LaLi5 (F-43m)

This crystal was derived from LaAg5 (F-43m; itself a constructed crystal) by replacing Ag by Li.

Structure relaxed by r2SCAN in our DFT code. Relaxed separately: the hybrid HSE06 (our DFT code), PBEsol (our DFT code) and the machine-learned potential PET-OMAD-S.

Computing times, on virtual CPUs of a shared AMD EPYC server
Method | k-points | One run
r2SCAN (our DFT code) | 9×9×9 | 24 s on 1 CPU
r2SCAN (GPAW) | 9×9×9 | not given
PBEsol (our DFT code) | 9×9×9 | 16 s on 1 CPU
r2SCAN+SOC (our DFT code) | 9×9×9 | 34 s on 1 CPU
HSE06 (our DFT code) | 7×7×7 | 28 s on 4 CPUs
PET-OMAD-S | n/a | under 1 s on 1 CPU
One run is the wall time to compute the 6-atom cell from scratch, at fixed geometry with those k-points, plus any analysis of its bands, orbitals and charges, which differs between methods.

HSE06 tends to make a metal's bands too wide and its moments too large, so a GGA is often nearer to measurement. The density of states is a broadened average over interpolated bands, and can be 20% or more from the value at the Fermi level itself. A review of the runs doubts the density of states, as the average over energy may be far from the value at the Fermi level itself, and can even change the other way.

Property | r2SCAN | HSE06 | PBEsol | PET-OMAD-S
Formation energy (eV/atom) | 0.074 | 0.061 | 0.093 | 0.157
Volume per atom (Å³) | 23.64 | 23.31 | 22.51 | 24.08
Bulk modulus (GPa) | n/a | 18 | 18 | 15
Density of states at E_F (states/eV per atom) | 0.58 | 0.45 | 0.61 | n/a
Shear modulus (GPa) | n/a | 9 | 10 | 4
Debye temperature from elasticity (K) | n/a | 238 | 254 | 169
Highest phonon at Γ (cm⁻¹) | n/a | 413 | 428 | 390

It has no band gap in r2SCAN. It has none in HSE06 either.

At 0 K, PBEsol finds no imaginary vibration at the zone centre. In r2SCAN it is unstable against its elements.

The crystal is cubic (F-43m). Its primitive cell in extended XYZ format, in Å:
6
Lattice="0 4.139 4.139 4.139 0 4.139 4.139 4.139 0" pbc="T T T"
Li 6.208 6.208 6.208
Li 5.153 3.124 5.153
Li 5.153 5.153 3.124
Li 3.124 3.124 3.124
Li 3.124 5.153 5.153
La 0 0 0